Relaxed structures: P63/mcm Zr5Si3(0001) on P42/nmc Zn3P2(101)

2 cells of Zr5Si3(0001) on 1 of Zn3P2(101), with [11-20] along [010]; the film is strained by +0.1% and +0.1% in the plane and +0.0% along its normal. The learned potential PET-MAD placed the film on the substrate, for up to three pairs of terminations. DFT then relaxed up to 6 Å on each side of the interface, with the rest of the substrate held and the rest of the film rigid, and the same atoms of each slab alone.

The interface (64 P, 30 Si, 96 Zn and 50 Zr atoms), relaxed in r2SCAN+rVV10:
240
Lattice="7.9961 0 0 0 13.848 0 0 0 51.2" pbc="T T F"
Zn 3.99 2.341 6.789
Zn 2.095 5.818 6.914
Zn 5.899 5.82 6.928
Zn 7.99 9.309 6.937
Zn 7.989 0.063 6.989
P 3.995 4.592 7.133
P 7.994 4.665 7.093
Zn 3.993 9.12 7.121
P 1.929 8.082 7.291
P 6.055 8.087 7.296
P 3.996 11.482 7.281
P 7.995 11.6 7.338
P 2.009 1.184 7.361
P 5.972 1.184 7.36
Zn 3.988 13.731 7.902
Zn 1.484 3.262 8.358
Zn 6.51 3.259 8.355
Zn 2.007 11.125 8.357
Zn 5.986 11.123 8.355
Zn 0.009 6.584 8.469
Zn 4.001 4.733 9.538
Zn 5.741 8.148 9.706
Zn 2.256 8.154 9.7
Zn 1.996 0.828 9.791
Zn 5.997 0.828 9.789
Zn 7.988 11.659 10.081
Zn 3.994 11.535 10.218
P 7.994 0.072 10.639
P 2.037 3.471 10.617
P 5.958 3.473 10.617
P 3.991 6.839 10.601
P 1.956 10.328 10.629
P 6.027 10.327 10.629
P 7.992 6.903 10.706
P 3.997 13.847 10.655
Zn 0 2.626 11.538
Zn 3.998 2.542 11.595
Zn 1.738 5.599 11.563
Zn 6.259 5.599 11.563
Zn 0 9.017 11.563
Zn 0 13.609 12.925
Zn 3.998 7.135 12.957
Zn 2.261 10.553 12.957
Zn 5.736 10.553 12.957
Zn 3.998 13.526 12.982
P 0 2.337 13.87
P 3.998 2.263 13.922
P 2.03 5.786 13.917
P 5.967 5.786 13.917
P 0 9.273 13.862
P 3.998 9.261 13.87
P 1.969 12.71 13.917
P 6.028 12.71 13.917
Zn 0 4.632 14.375
Zn 3.998 4.551 14.435
Zn 1.973 1.351 14.568
Zn 6.023 1.351 14.568
Zn 1.739 7.99 14.769
Zn 6.257 7.99 14.769
Zn 0 11.355 14.869
Zn 3.998 9.414 16.179
Zn 2.259 12.779 16.279
Zn 5.737 12.779 16.279
Zn 2.025 5.57 16.48
Zn 5.971 5.57 16.48
Zn 0 2.37 16.613
Zn 3.998 2.289 16.673
P 1.969 1.135 17.131
P 6.028 1.135 17.131
P 0 4.658 17.126
P 2.03 8.059 17.131
P 5.967 8.059 17.131
P 3.998 4.583 17.178
P 0 11.508 17.178
P 3.998 11.496 17.187
Zn 0 7.243 18.066
Zn 3.998 7.16 18.123
Zn 1.738 10.216 18.092
Zn 6.259 10.216 18.092
Zn 0 13.634 18.091
Zn 2.261 1.322 19.485
Zn 5.736 1.322 19.485
Zn 3.998 4.295 19.51
Zn 0 4.378 19.453
Zn 3.998 11.752 19.485
P 0 0.042 20.39
P 3.998 0.03 20.398
P 1.969 3.479 20.445
P 6.028 3.479 20.445
P 0 6.955 20.398
P 2.03 10.403 20.445
P 5.967 10.403 20.445
P 3.998 6.88 20.451
Zn 0 9.249 20.904
Zn 3.998 9.168 20.963
Zn 1.973 5.968 21.096
Zn 6.023 5.968 21.096
Zn 1.739 12.607 21.298
Zn 6.257 12.607 21.298
Zn 0 2.124 21.398
Zn 3.998 0.183 22.707
Zn 2.259 3.548 22.807
Zn 5.737 3.548 22.807
Zn 2.025 10.187 23.009
Zn 5.971 10.187 23.009
Zn 0 6.987 23.142
Zn 3.998 6.906 23.201
P 0 2.276 23.707
P 3.998 2.265 23.715
P 1.969 5.752 23.66
P 6.028 5.752 23.66
P 3.998 9.2 23.707
P 0 9.275 23.654
P 2.03 12.676 23.66
P 5.967 12.676 23.66
Zn 1.738 0.985 24.62
Zn 6.259 0.985 24.62
Zn 0 4.403 24.62
Zn 0 11.86 24.595
Zn 3.998 11.777 24.651
Zn 3.998 2.521 26.014
Zn 2.261 5.939 26.013
Zn 5.736 5.939 26.013
Zn 3.998 8.912 26.039
Zn 0 8.995 25.982
P 5.938 1.072 26.925
P 0.032 4.62 26.88
P 2 8.101 26.921
P 5.986 8.084 26.908
P 2.067 1.045 26.952
P 3.955 4.676 27.049
P 4.147 11.326 27.05
P 0.111 11.454 27.014
Zn 7.973 13.75 27.128
Zn 6.109 3.368 27.499
Zn 7.985 6.855 27.644
Zn 1.825 3.278 27.699
Zn 4.011 13.583 27.676
Zn 2.112 10.85 28.075
Zn 6.173 10.904 28.194
Zn 2.197 7.877 29.213
Zn 5.729 8.068 29.195
Zn 1.819 0.827 29.282
Zn 5.997 0.924 29.336
Zn 7.965 4.517 29.407
Zn 3.76 4.74 29.427
P 5.854 3.397 29.852
P 7.891 6.8 29.988
P 1.925 3.316 30.112
P 3.961 13.68 30.156
P 6.413 10.247 30.546
P 2.024 10.303 30.602
P 3.827 7.045 30.734
P 7.728 0.417 30.859
Zn 0.881 8.41 31.331
Zn 4.204 10.185 31.29
Zn 0.864 12.204 31.283
Zn 4.806 1.805 31.453
Zn 5.242 4.986 31.545
Zn 7.692 3.303 31.566
Zr 5.845 12.629 31.734
Zr 1.845 5.524 31.761
Zr 2.077 1.105 31.919
Zr 6.081 7.83 31.869
Zr 3.069 8.334 33.287
Zr 7.935 10.2 33.268
Zr 7.026 1.449 33.529
Si 0.441 7.414 33.508
Zr 2.986 11.893 33.51
Si 4.418 0.485 33.589
Si 1.199 3.257 33.585
Si 5.128 10.161 33.56
Si 0.452 12.899 33.615
Zr 4.043 3.247 33.708
Zr 7.006 4.955 33.739
Si 4.447 5.964 33.654
Zr 2.018 0.948 34.836
Zr 2.008 5.559 34.805
Zr 6.046 7.883 34.8
Zr 6.009 12.452 34.78
Si 3.594 7.466 36.15
Si 7.583 0.519 36.22
Zr 1.025 8.44 36.172
Zr 4.048 10.175 36.23
Si 6.906 10.175 36.199
Zr 1.032 11.909 36.233
Si 3.599 12.884 36.205
Zr 5.017 1.502 36.265
Zr 0.059 3.236 36.264
Si 2.888 3.251 36.285
Zr 5.01 5.001 36.286
Si 7.596 5.968 36.309
Zr 2.028 0.945 37.625
Zr 2.029 5.564 37.624
Zr 6.026 7.869 37.625
Zr 6.027 12.488 37.624
Si 4.472 0.561 39.012
Zr 7.04 1.497 39.013
Si 1.141 3.254 39.013
Zr 3.995 3.255 39.013
Zr 7.043 5.013 39.013
Si 4.471 5.949 39.014
Si 0.474 7.485 39.012
Zr 3.042 8.421 39.013
Si 5.139 10.178 39.013
Zr 7.994 10.179 39.013
Zr 3.045 11.937 39.013
Si 0.473 12.873 39.014
Zr 2.028 0.947 40.416
Zr 2.029 5.562 40.415
Zr 6.026 7.871 40.416
Zr 6.027 12.486 40.415
Si 7.586 0.552 41.82
Zr 5.009 1.494 41.75
Zr 0.061 3.255 41.751
Si 2.906 3.255 41.821
Zr 5.01 5.015 41.751
Si 7.587 5.957 41.821
Si 3.588 7.476 41.82
Zr 1.011 8.418 41.75
Zr 4.059 10.179 41.751
Si 6.904 10.179 41.821
Zr 1.012 11.939 41.751
Si 3.589 12.881 41.821
Zr 2.026 0.948 43.335
Zr 2.029 5.564 43.335
Zr 6.024 7.872 43.335
Zr 6.028 12.488 43.335
Zr 7.029 1.518 44.438
Zr 4.016 3.257 44.438
Zr 7.032 5 44.437
Zr 3.031 8.443 44.438
Zr 0.018 10.181 44.438
Zr 3.034 11.924 44.437
Si 4.492 0.6 44.451
Si 1.097 3.257 44.451
Si 4.492 5.913 44.452
Si 0.494 7.524 44.451
Si 5.096 10.181 44.451
Si 0.494 12.837 44.452

The strained slab of P63/mcm Zr5Si3(0001) alone (30 Si and 50 Zr atoms), relaxed in r2SCAN+rVV10:
80
Lattice="7.9961 0 0 0 13.848 0 0 0 25.6" pbc="T T F"
Zr 1.996 0.945 6.607
Zr 1.994 5.603 6.606
Zr 5.994 7.869 6.607
Zr 5.992 12.527 6.607
Si 1.149 3.274 7.839
Si 5.147 10.198 7.839
Si 4.424 0.545 7.87
Si 4.424 6.003 7.868
Si 0.426 7.469 7.87
Si 0.426 12.927 7.869
Zr 7.019 1.52 8.14
Zr 7.019 5.029 8.139
Zr 3.021 8.444 8.14
Zr 3.021 11.953 8.14
Zr 3.945 3.274 8.159
Zr 7.943 10.198 8.159
Zr 2.008 0.975 9.349
Zr 2.009 5.573 9.349
Zr 6.006 7.899 9.349
Zr 6.007 12.497 9.349
Si 7.565 0.58 10.772
Zr 4.995 1.518 10.768
Zr 0.062 3.274 10.755
Si 2.909 3.274 10.793
Zr 4.995 5.029 10.768
Si 7.565 5.968 10.773
Si 3.567 7.504 10.773
Zr 0.997 8.442 10.768
Zr 4.06 10.198 10.755
Si 6.907 10.197 10.794
Zr 0.997 11.953 10.768
Si 3.567 12.892 10.773
Zr 2.008 0.964 12.15
Zr 2.009 5.583 12.149
Zr 6.006 7.888 12.15
Zr 6.008 12.507 12.149
Si 4.452 0.58 13.537
Zr 7.02 1.516 13.537
Si 1.121 3.273 13.537
Zr 3.976 3.274 13.537
Zr 7.024 5.032 13.538
Si 4.451 5.968 13.539
Si 0.454 7.504 13.537
Zr 3.022 8.44 13.537
Si 5.12 10.197 13.537
Zr 7.974 10.198 13.537
Zr 3.026 11.956 13.538
Si 0.453 12.892 13.539
Zr 2.009 0.966 14.941
Zr 2.009 5.581 14.939
Zr 6.007 7.89 14.941
Zr 6.007 12.505 14.939
Si 7.567 0.571 16.345
Zr 4.989 1.513 16.274
Zr 0.041 3.274 16.275
Si 2.887 3.274 16.346
Zr 4.99 5.034 16.275
Si 7.567 5.976 16.345
Si 3.569 7.495 16.345
Zr 0.991 8.437 16.274
Zr 4.039 10.198 16.275
Si 6.885 10.198 16.346
Zr 0.992 11.958 16.275
Si 3.569 12.9 16.345
Zr 2.006 0.967 17.859
Zr 2.01 5.583 17.859
Zr 6.004 7.891 17.859
Zr 6.008 12.507 17.859
Si 4.472 0.619 18.975
Zr 7.01 1.538 18.962
Si 1.078 3.276 18.975
Zr 3.996 3.276 18.962
Zr 7.012 5.019 18.962
Si 4.473 5.932 18.976
Si 0.474 7.543 18.975
Zr 3.012 8.461 18.962
Si 5.076 10.2 18.975
Zr 7.994 10.2 18.962
Zr 3.014 11.943 18.962
Si 0.474 12.856 18.976

The interface (64 P, 30 Si, 96 Zn and 50 Zr atoms), relaxed in r2SCAN+rVV10:
240
Lattice="7.9961 0 0 0 13.848 0 0 0 51.84" pbc="T T F"
Zn 3.99 0.078 6.528
Zn 2.076 3.5 6.743
Zn 5.915 3.505 6.755
P 7.993 2.301 6.927
Zn 3.992 6.855 6.944
Zn 7.989 7.026 6.872
Zn 2.036 10.293 6.895
Zn 5.957 10.292 6.893
P 3.995 2.299 6.953
P 2.079 12.667 7.008
P 5.908 12.666 6.995
P 1.933 5.781 7.072
P 6.049 5.785 7.075
P 3.997 9.169 7.108
P 7.995 9.306 7.085
Zn 7.989 12.013 8.066
Zn 1.447 0.809 8.16
Zn 6.541 0.803 8.156
Zn 0.007 4.313 8.203
Zn 3.998 11.918 8.278
Zn 4 2.48 9.324
Zn 2.255 5.923 9.437
Zn 5.741 5.92 9.441
Zn 7.994 9.009 9.419
Zn 3.998 8.908 9.455
P 2.04 1.19 10.408
P 5.956 1.19 10.407
P 3.993 4.599 10.354
P 7.993 4.655 10.441
P 1.964 8.093 10.438
P 6.028 8.093 10.438
P 0 11.59 10.378
P 3.998 11.498 10.533
Zn 0.001 0.025 10.952
Zn 3.998 13.799 10.973
Zn 1.973 10.582 11.074
Zn 6.023 10.582 11.074
Zn 1.739 3.373 11.275
Zn 6.257 3.373 11.275
Zn 0 6.738 11.376
Zn 3.998 4.797 12.685
Zn 2.259 8.162 12.785
Zn 5.737 8.162 12.785
Zn 2.025 0.953 12.986
Zn 5.971 0.953 12.986
Zn 0 11.601 13.12
Zn 3.998 11.52 13.179
P 0 0.041 13.632
P 2.03 3.442 13.637
P 5.967 3.442 13.637
P 1.969 10.366 13.637
P 6.028 10.366 13.637
P 0 6.89 13.684
P 3.998 6.879 13.693
P 3.998 13.814 13.684
Zn 3.998 2.542 14.629
Zn 0 2.626 14.572
Zn 1.738 5.599 14.598
Zn 6.259 5.599 14.598
Zn 0 9.017 14.597
Zn 3.998 7.135 15.991
Zn 2.261 10.553 15.991
Zn 5.736 10.553 15.991
Zn 3.998 13.526 16.016
Zn 0 13.609 15.96
P 0 2.337 16.904
P 0 9.273 16.896
P 3.998 9.261 16.904
P 3.998 2.263 16.957
P 2.03 5.786 16.951
P 5.967 5.786 16.951
P 1.969 12.71 16.951
P 6.028 12.71 16.951
Zn 0 4.632 17.41
Zn 3.998 4.551 17.469
Zn 1.973 1.351 17.602
Zn 6.023 1.351 17.602
Zn 1.739 7.99 17.804
Zn 6.257 7.99 17.804
Zn 0 11.355 17.904
Zn 3.998 9.414 19.213
Zn 2.259 12.779 19.313
Zn 5.737 12.779 19.313
Zn 2.025 5.57 19.515
Zn 5.971 5.57 19.515
Zn 0 2.37 19.648
Zn 3.998 2.289 19.708
P 1.969 1.135 20.166
P 6.028 1.135 20.166
P 3.998 4.583 20.213
P 0 4.658 20.16
P 2.03 8.059 20.166
P 5.967 8.059 20.166
P 0 11.508 20.213
P 3.998 11.496 20.221
Zn 0 7.243 21.101
Zn 1.738 10.216 21.126
Zn 6.259 10.216 21.126
Zn 0 13.634 21.126
Zn 3.998 7.16 21.158
Zn 2.261 1.322 22.519
Zn 5.736 1.322 22.519
Zn 3.998 4.295 22.545
Zn 0 4.378 22.488
Zn 3.998 11.752 22.52
P 0 0.042 23.424
P 3.998 0.03 23.433
P 0 6.955 23.433
P 1.969 3.479 23.48
P 6.028 3.479 23.48
P 3.998 6.88 23.485
P 2.03 10.403 23.48
P 5.967 10.403 23.48
Zn 0 9.249 23.938
Zn 3.998 9.168 23.998
Zn 1.973 5.968 24.131
Zn 6.023 5.968 24.131
Zn 1.739 12.607 24.332
Zn 6.257 12.607 24.332
Zn 0 2.124 24.432
Zn 3.998 0.183 25.742
Zn 2.259 3.548 25.842
Zn 5.737 3.548 25.842
Zn 2.054 10.282 25.966
Zn 6.074 10.267 26.1
Zn 3.988 7.016 26.156
Zn 7.903 6.992 26.201
P 4.04 9.333 26.623
P 1.935 5.771 26.66
P 5.93 5.754 26.691
P 0.106 9.279 26.668
P 1.903 12.693 26.719
P 3.99 2.268 26.758
P 7.894 2.445 26.751
P 5.938 12.716 26.757
Zn 1.74 1.111 27.404
Zn 7.941 11.717 27.713
Zn 7.987 4.555 27.773
Zn 3.897 12.053 27.818
Zn 6.594 0.857 27.88
Zn 2.593 6.04 28.838
Zn 4.094 8.752 28.828
Zn 0.362 8.857 29.016
Zn 3.982 2.409 29.076
Zn 5.684 5.772 29.11
P 6.211 8.058 29.514
P 1.804 1.243 29.715
P 6.039 1.198 30.137
P 7.87 5.028 30.127
P 7.9 11.258 30.058
P 3.957 4.487 30.164
P 2.326 8.119 30.155
P 3.917 11.79 30.162
Zn 5.682 10.101 30.569
Zn 3.727 0.428 30.767
Zn 0.862 3.007 30.801
Zn 1.043 13.226 30.823
Zn 6.144 3.463 30.912
Zn 2.047 10.467 30.917
Zr 6.072 12.732 31.402
Zr 2.011 5.789 31.501
Zn 6.196 7.656 31.735
Zr 4.037 3.546 32.882
Zr 2.986 8.625 32.924
Zr 7.085 1.685 32.968
Zr 0.013 10.397 32.99
Zr 3.097 12.119 32.997
Si 4.546 0.768 33.096
Si 1.249 3.475 33.137
Zr 7.076 5.13 33.051
Si 4.502 6.204 33.054
Si 0.472 7.681 33.078
Si 5.189 10.37 33.06
Si 0.477 13.082 33.141
Zr 2.091 1.142 34.198
Zr 2.059 5.803 34.316
Zr 6.057 8.076 34.346
Zr 6.047 12.679 34.306
Si 7.636 0.748 35.696
Zr 5.063 1.722 35.733
Zr 0.095 3.46 35.744
Si 2.945 3.462 35.663
Zr 5.049 5.224 35.729
Si 7.621 6.175 35.745
Si 3.619 7.694 35.719
Zr 1.046 8.651 35.746
Zr 4.095 10.394 35.73
Si 6.944 10.388 35.733
Zr 1.06 12.122 35.736
Si 3.624 13.103 35.728
Zr 2.066 1.168 37.09
Zr 2.07 5.765 37.113
Zr 6.051 8.089 37.129
Zr 6.061 12.697 37.114
Si 4.503 0.773 38.514
Zr 7.076 1.709 38.513
Si 1.173 3.467 38.512
Zr 4.028 3.467 38.513
Zr 7.072 5.224 38.513
Si 4.504 6.161 38.512
Si 0.505 7.697 38.514
Zr 3.078 8.633 38.513
Zr 0.03 10.391 38.513
Si 5.171 10.391 38.512
Zr 3.074 12.148 38.513
Si 0.506 13.085 38.512
Zr 2.061 1.159 39.9
Zr 2.06 5.775 39.902
Zr 6.059 8.083 39.9
Zr 6.058 12.699 39.902
Si 7.637 0.78 41.306
Zr 5.043 1.702 41.282
Si 2.942 3.443 41.306
Zr 0.098 3.471 41.281
Zr 5.034 5.228 41.279
Si 7.596 6.178 41.302
Si 3.639 7.704 41.306
Zr 1.045 8.626 41.282
Zr 4.096 10.395 41.281
Si 6.94 10.367 41.306
Zr 1.036 12.152 41.279
Si 3.599 13.102 41.302
Zr 2.059 5.775 42.626
Zr 6.058 12.699 42.626
Zr 2.061 1.155 42.861
Zr 6.059 8.079 42.861
Zr 7.062 1.736 43.903
Zr 4.061 3.461 43.904
Zr 7.054 5.193 43.898
Zr 3.064 8.66 43.903
Zr 0.063 10.385 43.904
Zr 3.056 12.117 43.898
Si 4.54 0.71 44.054
Si 1.208 3.527 44.05
Si 4.431 6.157 44.056
Si 0.542 7.634 44.054
Si 5.206 10.451 44.05
Si 0.433 13.081 44.056
Zr 2.057 5.771 45.367
Zr 6.056 12.695 45.367

The strained slab of P63/mcm Zr5Si3(0001) alone (30 Si and 50 Zr atoms), relaxed in r2SCAN+rVV10:
80
Lattice="7.9961 0 0 0 13.848 0 0 0 26.88" pbc="T T F"
Zr 2.071 5.79 6.572
Zr 6.07 12.714 6.572
Si 4.553 0.769 7.836
Si 1.176 3.535 7.839
Si 4.469 6.16 7.841
Si 0.555 7.692 7.836
Si 5.174 10.459 7.839
Si 0.471 13.084 7.841
Zr 7.095 1.732 8.064
Zr 4.031 3.478 8.062
Zr 7.069 5.242 8.056
Zr 3.096 8.656 8.064
Zr 0.033 10.402 8.062
Zr 3.071 12.165 8.056
Zr 2.07 1.18 9.072
Zr 6.068 8.104 9.073
Zr 2.068 5.791 9.287
Zr 6.066 12.715 9.287
Si 7.65 0.79 10.666
Zr 5.055 1.728 10.661
Zr 0.114 3.484 10.662
Si 2.95 3.463 10.664
Zr 5.051 5.244 10.664
Si 7.607 6.204 10.659
Si 3.652 7.714 10.666
Zr 1.057 8.652 10.661
Zr 4.112 10.408 10.662
Si 6.948 10.387 10.664
Zr 1.053 12.168 10.664
Si 3.609 13.128 10.659
Zr 2.072 1.182 12.038
Zr 2.066 5.793 12.046
Zr 6.07 8.106 12.038
Zr 6.064 12.717 12.046
Si 4.509 0.792 13.443
Zr 7.082 1.728 13.442
Si 1.179 3.487 13.441
Zr 4.034 3.486 13.442
Zr 7.078 5.243 13.442
Si 4.51 6.18 13.441
Si 0.511 7.716 13.443
Zr 3.084 8.652 13.442
Zr 0.036 10.41 13.442
Si 5.177 10.411 13.441
Zr 3.08 12.168 13.442
Si 0.512 13.104 13.441
Zr 2.067 1.178 14.829
Zr 2.066 5.794 14.831
Zr 6.065 8.102 14.829
Zr 6.064 12.718 14.831
Si 7.644 0.8 16.235
Zr 5.05 1.721 16.211
Zr 0.104 3.49 16.21
Si 2.948 3.463 16.235
Zr 5.04 5.247 16.208
Si 7.603 6.197 16.231
Si 3.646 7.724 16.235
Zr 1.052 8.645 16.211
Zr 4.103 10.414 16.21
Si 6.946 10.386 16.235
Zr 1.042 12.171 16.208
Si 3.605 13.121 16.231
Zr 2.066 5.794 17.555
Zr 6.064 12.718 17.555
Zr 2.067 1.174 17.79
Zr 6.065 8.098 17.79
Zr 7.068 1.755 18.832
Zr 4.067 3.48 18.833
Zr 7.06 5.213 18.828
Zr 3.07 8.679 18.832
Zr 0.069 10.404 18.833
Zr 3.062 12.136 18.828
Si 4.546 0.729 18.983
Si 1.214 3.546 18.98
Si 4.437 6.176 18.985
Si 0.548 7.653 18.983
Si 5.212 10.47 18.98
Si 0.439 13.1 18.985
Zr 2.064 5.79 20.296
Zr 6.062 12.714 20.296

The interface (64 P, 30 Si, 96 Zn and 50 Zr atoms), relaxed in r2SCAN+rVV10:
240
Lattice="7.9961 0 0 0 13.848 0 0 0 51.2" pbc="T T F"
Zn 3.99 0.078 6.757
Zn 2.076 3.5 6.973
Zn 5.915 3.505 6.984
Zn 7.989 7.026 7.101
Zn 2.036 10.293 7.125
Zn 5.957 10.292 7.122
P 3.995 2.299 7.183
P 7.993 2.301 7.157
Zn 3.992 6.855 7.173
P 2.079 12.667 7.237
P 5.908 12.666 7.225
P 1.933 5.781 7.301
P 6.049 5.785 7.305
P 3.997 9.169 7.337
P 7.995 9.306 7.314
Zn 7.989 12.013 8.295
Zn 1.447 0.809 8.389
Zn 6.541 0.803 8.385
Zn 0.007 4.313 8.432
Zn 3.998 11.918 8.508
Zn 4 2.48 9.553
Zn 7.994 9.009 9.649
Zn 2.255 5.923 9.666
Zn 5.741 5.92 9.671
Zn 3.998 8.908 9.684
P 2.04 1.19 10.637
P 5.956 1.19 10.637
P 3.993 4.599 10.583
P 0 11.59 10.608
P 7.993 4.655 10.67
P 1.964 8.093 10.667
P 6.028 8.093 10.668
P 3.998 11.498 10.762
Zn 0.001 0.025 11.181
Zn 3.998 13.799 11.202
Zn 1.973 10.582 11.303
Zn 6.023 10.582 11.303
Zn 1.739 3.373 11.505
Zn 6.257 3.373 11.505
Zn 0 6.738 11.605
Zn 3.998 4.797 12.914
Zn 2.259 8.162 13.014
Zn 5.737 8.162 13.014
Zn 2.025 0.953 13.216
Zn 5.971 0.953 13.216
Zn 0 11.601 13.349
Zn 3.998 11.52 13.409
P 0 0.041 13.861
P 2.03 3.442 13.867
P 5.967 3.442 13.867
P 0 6.89 13.914
P 3.998 6.879 13.922
P 1.969 10.366 13.867
P 6.028 10.366 13.867
P 3.998 13.814 13.914
Zn 0 2.626 14.802
Zn 1.738 5.599 14.827
Zn 6.259 5.599 14.827
Zn 0 9.017 14.827
Zn 3.998 2.542 14.859
Zn 3.998 7.135 16.221
Zn 2.261 10.553 16.22
Zn 5.736 10.553 16.22
Zn 3.998 13.526 16.246
Zn 0 13.609 16.189
P 0 2.337 17.134
P 0 9.273 17.125
P 3.998 9.261 17.134
P 3.998 2.263 17.186
P 2.03 5.786 17.181
P 5.967 5.786 17.181
P 1.969 12.71 17.181
P 6.028 12.71 17.181
Zn 0 4.632 17.639
Zn 3.998 4.551 17.698
Zn 1.973 1.351 17.832
Zn 6.023 1.351 17.832
Zn 1.739 7.99 18.033
Zn 6.257 7.99 18.033
Zn 0 11.355 18.133
Zn 3.998 9.414 19.443
Zn 2.259 12.779 19.543
Zn 5.737 12.779 19.543
Zn 2.025 5.57 19.744
Zn 5.971 5.57 19.744
Zn 3.998 2.289 19.937
Zn 0 2.37 19.877
P 1.969 1.135 20.395
P 6.028 1.135 20.395
P 3.998 4.583 20.442
P 0 4.658 20.39
P 2.03 8.059 20.395
P 5.967 8.059 20.395
P 0 11.508 20.442
P 3.998 11.496 20.45
Zn 0 7.243 21.33
Zn 3.998 7.16 21.387
Zn 1.738 10.216 21.356
Zn 6.259 10.216 21.356
Zn 0 13.634 21.355
Zn 2.261 1.322 22.749
Zn 5.736 1.322 22.749
Zn 0 4.378 22.717
Zn 3.998 11.752 22.749
Zn 3.998 4.295 22.774
P 0 0.042 23.654
P 3.998 0.03 23.662
P 1.969 3.479 23.709
P 6.028 3.479 23.709
P 3.998 6.88 23.715
P 0 6.955 23.662
P 2.03 10.403 23.709
P 5.967 10.403 23.709
Zn 0 9.249 24.167
Zn 3.998 9.168 24.227
Zn 1.973 5.968 24.36
Zn 6.023 5.968 24.36
Zn 1.739 12.607 24.561
Zn 6.257 12.607 24.561
Zn 0 2.124 24.662
Zn 3.998 0.183 25.971
Zn 2.259 3.548 26.071
Zn 5.737 3.548 26.071
Zn 2.131 10.23 26.186
Zn 4 6.968 26.442
Zn 6.07 10.209 26.393
Zn 7.959 6.989 26.476
P 7.872 2.361 26.946
P 5.971 5.736 26.925
P 0.161 9.279 26.915
P 1.913 12.641 26.915
P 3.995 2.277 26.993
P 1.974 5.763 26.973
P 4.062 9.238 26.978
P 5.882 12.683 26.971
Zn 1.779 1.088 27.449
Zn 0.019 4.476 27.907
Zn 7.922 11.754 27.925
Zn 6.467 0.862 28.074
Zn 3.87 11.99 28.091
Zn 4.16 2.55 29.282
Zn 5.617 5.751 29.277
Zn 2.418 5.992 29.255
Zn 0.435 8.993 29.281
Zn 3.978 9.066 29.293
P 6.278 8.066 29.728
P 1.807 1.071 29.768
P 7.87 4.602 30.232
P 7.781 11.315 30.272
Zn 7.884 13.647 30.279
P 5.879 1.106 30.424
P 3.794 11.476 30.393
P 3.947 4.548 30.57
Zn 3.728 0.033 30.654
Zn 1.766 3.256 30.735
P 2.312 8.057 30.671
Zn 5.827 10.146 30.881
Zn 7.332 6.623 31.287
Zn 6.124 3.34 31.436
Zn 1.745 10.461 31.424
Zr 4.858 7.703 31.875
Zr 1.845 5.731 32.001
Zr 5.818 12.637 31.968
Zr 1.59 0.982 32.258
Zr 3.615 3.386 33.314
Si 4.054 0.629 33.425
Si 4.775 10.17 33.364
Si 0.769 3.315 33.516
Si 0.009 7.499 33.467
Zr 6.646 1.568 33.588
Zr 2.509 8.581 33.582
Zr 7.583 10.264 33.58
Zr 2.704 12.027 33.625
Si 0.113 12.947 33.584
Zr 6.593 5.072 33.7
Si 4.001 6.041 33.773
Zr 1.549 5.618 34.886
Zr 5.62 7.961 34.867
Zr 5.618 12.531 34.852
Zr 1.656 1.015 34.971
Si 2.513 3.334 36.233
Si 3.174 7.531 36.227
Si 7.174 0.609 36.271
Zr 4.617 1.576 36.283
Zr 7.648 3.328 36.33
Zr 4.611 5.064 36.332
Si 7.164 6.028 36.335
Zr 0.6 8.494 36.293
Zr 3.669 10.239 36.294
Si 6.517 10.246 36.295
Zr 0.622 11.978 36.314
Si 3.199 12.93 36.315
Zr 1.623 1.013 37.684
Zr 1.624 5.632 37.684
Zr 5.621 7.937 37.684
Zr 5.622 12.556 37.684
Si 4.067 0.629 39.071
Zr 6.635 1.566 39.072
Si 0.736 3.323 39.072
Zr 3.591 3.323 39.072
Zr 6.639 5.081 39.073
Si 4.066 6.017 39.073
Si 0.069 7.553 39.071
Zr 2.637 8.49 39.072
Si 4.734 10.247 39.072
Zr 7.589 10.247 39.072
Zr 2.64 12.005 39.073
Si 0.068 12.941 39.073
Zr 1.623 1.015 40.476
Zr 1.624 5.63 40.474
Zr 5.621 7.939 40.476
Zr 5.622 12.554 40.474
Zr 4.604 1.562 41.809
Zr 7.652 3.324 41.81
Zr 4.605 5.083 41.81
Zr 0.606 8.486 41.809
Zr 3.654 10.248 41.81
Zr 0.607 12.007 41.81
Si 7.181 0.621 41.879
Si 2.501 3.323 41.881
Si 7.182 6.025 41.88
Si 3.183 7.545 41.879
Si 6.499 10.247 41.881
Si 3.183 12.949 41.88
Zr 1.621 1.016 43.394
Zr 1.625 5.632 43.394
Zr 5.619 7.94 43.394
Zr 5.622 12.556 43.394
Si 4.087 0.668 44.51
Zr 6.624 1.587 44.497
Si 0.693 3.325 44.51
Zr 3.611 3.325 44.497
Zr 6.627 5.069 44.496
Si 4.087 5.981 44.511
Si 0.089 7.592 44.51
Zr 2.626 8.511 44.497
Si 4.691 10.249 44.51
Zr 7.609 10.249 44.497
Zr 2.629 11.992 44.496
Si 0.089 12.905 44.511
